Relaxed surfaces of Gd2Ni2Zn (P4/mbm)

Miller indices refer to the conventional cell with roughly a = 7.2 Å, c = 3.6 Å. A slab's termination, or an adsorbate's site, needn't be the most stable one. Unless it was free, the lattice is the bulk crystal's, which may come from another functional.

A (001) slab (16 Gd, 16 Ni and 8 Zn atoms, net moment 0.5 μB), relaxed in r2SCAN with the first 20 atoms held:
40
Lattice="7.1227 0 0 0 7.1227 0 0 0 28.5065" pbc="T T F"
Ni 2.539 0.465 6.478
Ni 6.101 3.096 6.478
Zn 3.598 3.755 6.512
Ni 0.957 4.498 6.472
Ni 4.518 6.186 6.472
Zn 0.036 6.929 6.512
Gd 4.801 1.291 8.152
Gd 1.239 2.27 8.152
Gd 5.863 4.858 8.346
Gd 2.302 5.826 8.346
Zn 0 0 10.19
Ni 2.709 0.852 10.19
Ni 6.27 2.709 10.19
Zn 3.561 3.561 10.19
Ni 0.852 4.414 10.19
Ni 4.414 6.27 10.19
Gd 4.844 1.282 12.066
Gd 1.282 2.279 12.066
Gd 5.84 4.844 12.066
Gd 2.279 5.84 12.066
Zn -0.001 0.002 13.938
Ni 2.705 0.85 13.938
Ni 6.267 2.712 13.938
Zn 3.561 3.559 13.938
Ni 0.856 4.409 13.939
Ni 4.417 6.275 13.939
Gd 4.84 1.284 15.806
Gd 1.278 2.277 15.806
Gd 5.843 4.845 15.806
Gd 2.281 5.839 15.806
Zn 7.122 0 17.69
Zn 3.56 3.562 17.69
Ni 2.667 0.835 17.751
Ni 6.228 2.726 17.751
Ni 0.893 4.396 17.75
Ni 4.454 6.288 17.75
Gd 4.849 1.295 19.405
Gd 1.287 2.266 19.405
Gd 5.833 4.858 19.405
Gd 2.272 5.826 19.405

A (001) slab (16 Gd, 16 Ni and 8 Zn atoms, net moment 0.4 μB), relaxed in r2SCAN with the first 20 atoms held:
40
Lattice="7.1227 0 0 0 7.1227 0 0 0 28.5065" pbc="T T F"
Gd 4.85 1.295 6.593
Gd 1.288 2.266 6.593
Gd 5.833 4.858 6.593
Gd 2.272 5.826 6.593
Ni 2.669 0.836 8.247
Ni 6.23 2.725 8.247
Ni 0.892 4.396 8.248
Ni 4.453 6.288 8.248
Zn 0 0 8.308
Zn 3.561 3.561 8.308
Gd 4.844 1.282 10.19
Gd 1.282 2.279 10.19
Gd 5.84 4.844 10.19
Gd 2.279 5.84 10.19
Zn 0 0 12.066
Ni 2.709 0.852 12.066
Ni 6.27 2.709 12.066
Zn 3.561 3.561 12.066
Ni 0.852 4.414 12.066
Ni 4.414 6.27 12.066
Gd 4.835 1.327 13.84
Gd 1.273 2.234 13.84
Gd 5.858 4.864 13.997
Gd 2.297 5.82 13.997
Zn 7.083 0.245 15.838
Zn 3.522 3.316 15.838
Ni 0.994 3.716 15.948
Ni 4.555 6.968 15.948
Ni 2.44 1.086 16.057
Ni 6.002 2.475 16.057
Gd 5.849 4.924 17.367
Gd 2.287 5.76 17.367
Gd 4.59 1.507 18.264
Gd 1.028 2.055 18.264
Ni 0.853 4.531 19.436
Ni 4.415 6.153 19.436
Zn 3.224 4.088 19.692
Ni 5.708 4.13 19.716
Ni 2.147 6.554 19.716
Zn 6.785 6.596 19.692

A (001) slab with H added as an adsorbate (16 Gd, 1 H, 16 Ni and 8 Zn atoms, net moment 0.8 μB), relaxed in r2SCAN with the first 20 atoms held:
41
Lattice="7.1227 0 0 0 7.1227 0 0 0 28.5065" pbc="T T F"
Ni 2.539 0.465 6.478
Ni 6.101 3.096 6.478
Zn 3.598 3.755 6.512
Ni 0.957 4.498 6.472
Ni 4.518 6.186 6.472
Zn 0.036 6.929 6.512
Gd 4.801 1.291 8.152
Gd 1.239 2.27 8.152
Gd 5.863 4.858 8.346
Gd 2.302 5.826 8.346
Zn 0 0 10.19
Ni 2.709 0.852 10.19
Ni 6.27 2.709 10.19
Zn 3.561 3.561 10.19
Ni 0.852 4.414 10.19
Ni 4.414 6.27 10.19
Gd 4.844 1.282 12.066
Gd 1.282 2.279 12.066
Gd 5.84 4.844 12.066
Gd 2.279 5.84 12.066
Zn 0.002 0.001 13.93
Ni 2.692 0.836 13.93
Zn 3.564 3.557 13.93
Ni 0.858 4.401 13.94
Ni 4.421 6.27 13.931
Ni 6.267 2.712 13.962
Gd 4.827 1.256 15.793
Gd 1.291 2.267 15.815
Gd 5.836 4.846 15.816
Gd 2.279 5.829 15.798
Ni 6.225 2.689 17.634
Zn 3.559 3.55 17.701
Ni 0.896 4.383 17.744
Zn 0.002 7.108 17.713
Ni 2.678 0.831 17.756
Ni 4.449 6.273 17.765
Gd 4.893 1.332 19.428
Gd 1.218 2.28 19.441
Gd 5.882 4.757 19.443
Gd 2.303 5.836 19.39
H 6.34 2.753 20.589

A (001) slab with H added as an adsorbate (16 Gd, 1 H, 16 Ni and 8 Zn atoms, net moment 0.4 μB), relaxed in r2SCAN with the first 20 atoms held:
41
Lattice="7.1227 0 0 0 7.1227 0 0 0 28.5065" pbc="T T F"
Gd 4.85 1.295 6.593
Gd 1.288 2.266 6.593
Gd 5.833 4.858 6.593
Gd 2.272 5.826 6.593
Ni 2.669 0.836 8.247
Ni 6.23 2.725 8.247
Ni 0.892 4.396 8.248
Ni 4.453 6.288 8.248
Zn 0 0 8.308
Zn 3.561 3.561 8.308
Gd 4.844 1.282 10.19
Gd 1.282 2.279 10.19
Gd 5.84 4.844 10.19
Gd 2.279 5.84 10.19
Zn 0 0 12.066
Ni 2.709 0.852 12.066
Ni 6.27 2.709 12.066
Zn 3.561 3.561 12.066
Ni 0.852 4.414 12.066
Ni 4.414 6.27 12.066
Gd 4.861 1.274 13.879
Gd 1.306 2.297 13.898
Gd 5.806 4.836 13.941
Gd 2.304 5.869 13.91
Zn 3.675 3.286 15.747
Ni 4.53 6.629 15.826
Ni 6.177 2.596 15.876
Zn 0.008 0.283 15.951
Ni 2.535 0.96 16.091
Ni 1.303 2.965 16.584
Gd 5.967 4.81 17.328
Gd 2.328 5.561 17.29
Gd 4.75 1.343 17.97
Gd 1.149 1.484 18.81
Ni 0.81 4.07 19.214
Ni 4.341 5.94 19.388
Zn 3.225 3.772 19.538
H 3.192 0.038 19.623
Ni 5.637 3.794 19.59
Ni 2.017 6.011 19.763
Zn 6.701 6.085 19.858

A (001) slab (16 Gd, 16 Ni and 8 Zn atoms, net moment 0.4 μB), relaxed in r2SCAN with the first 20 atoms held:
40
Lattice="7.1227 0 0 0 7.1227 0 0 0 28.5065" pbc="T T F"
Gd 4.85 1.295 6.593
Gd 1.288 2.266 6.593
Gd 5.833 4.858 6.593
Gd 2.272 5.826 6.593
Ni 2.669 0.836 8.247
Ni 6.23 2.725 8.247
Ni 0.892 4.396 8.248
Ni 4.453 6.288 8.248
Zn 0 0 8.308
Zn 3.561 3.561 8.308
Gd 4.844 1.282 10.19
Gd 1.282 2.279 10.19
Gd 5.84 4.844 10.19
Gd 2.279 5.84 10.19
Zn 0 0 12.066
Ni 2.709 0.852 12.066
Ni 6.27 2.709 12.066
Zn 3.561 3.561 12.066
Ni 0.852 4.414 12.066
Ni 4.414 6.27 12.066
Gd 4.863 1.227 13.893
Gd 1.304 2.339 13.889
Gd 5.842 4.825 13.872
Gd 2.279 5.861 13.877
Zn 0.186 0.241 15.713
Zn 3.747 3.344 15.706
Ni 2.619 1.086 15.93
Ni 6.19 2.508 15.919
Ni 4.98 0.493 16.679
Ni 1.417 3.116 16.669
Gd 6.11 4.899 17.288
Gd 2.552 5.825 17.299
Gd 0.031 1.523 18.522
Gd 3.595 2.084 18.521
Ni 1.285 4.044 18.947
Ni 4.855 6.665 18.957
Ni 5.881 3.94 19.584
Ni 2.337 6.815 19.59
Zn 3.611 4.779 19.901
Zn 0.078 5.947 19.889

A (001) slab with S added as an adsorbate (16 Gd, 16 Ni, 1 S and 8 Zn atoms, net moment 0.6 μB), relaxed in r2SCAN with the first 20 atoms held:
41
Lattice="7.1227 0 0 0 7.1227 0 0 0 28.5065" pbc="T T F"
Ni 2.539 0.465 6.478
Ni 6.101 3.096 6.478
Zn 3.598 3.755 6.512
Ni 0.957 4.498 6.472
Ni 4.518 6.186 6.472
Zn 0.036 6.929 6.512
Gd 4.801 1.291 8.152
Gd 1.239 2.27 8.152
Gd 5.863 4.858 8.346
Gd 2.302 5.826 8.346
Zn 0 0 10.19
Ni 2.709 0.852 10.19
Ni 6.27 2.709 10.19
Zn 3.561 3.561 10.19
Ni 0.852 4.414 10.19
Ni 4.414 6.27 10.19
Gd 4.844 1.282 12.066
Gd 1.282 2.279 12.066
Gd 5.84 4.844 12.066
Gd 2.279 5.84 12.066
Ni 2.708 0.847 13.935
Ni 6.276 2.709 13.934
Zn 3.56 3.558 13.919
Ni 0.851 4.408 13.934
Ni 4.419 6.281 13.936
Zn 7.121 0.002 13.962
Gd 4.842 1.293 15.81
Gd 1.293 2.286 15.809
Gd 5.831 4.835 15.807
Gd 2.283 5.828 15.809
Zn 0 7.121 17.521
Ni 2.692 0.85 17.748
Zn 3.562 3.561 17.727
Ni 4.436 6.273 17.748
Ni 6.231 2.737 17.761
Ni 0.893 4.384 17.761
Gd 4.9 1.273 19.437
Gd 1.28 2.206 19.433
Gd 5.844 4.914 19.432
Gd 2.225 5.849 19.434
S 0 7.12 20.63
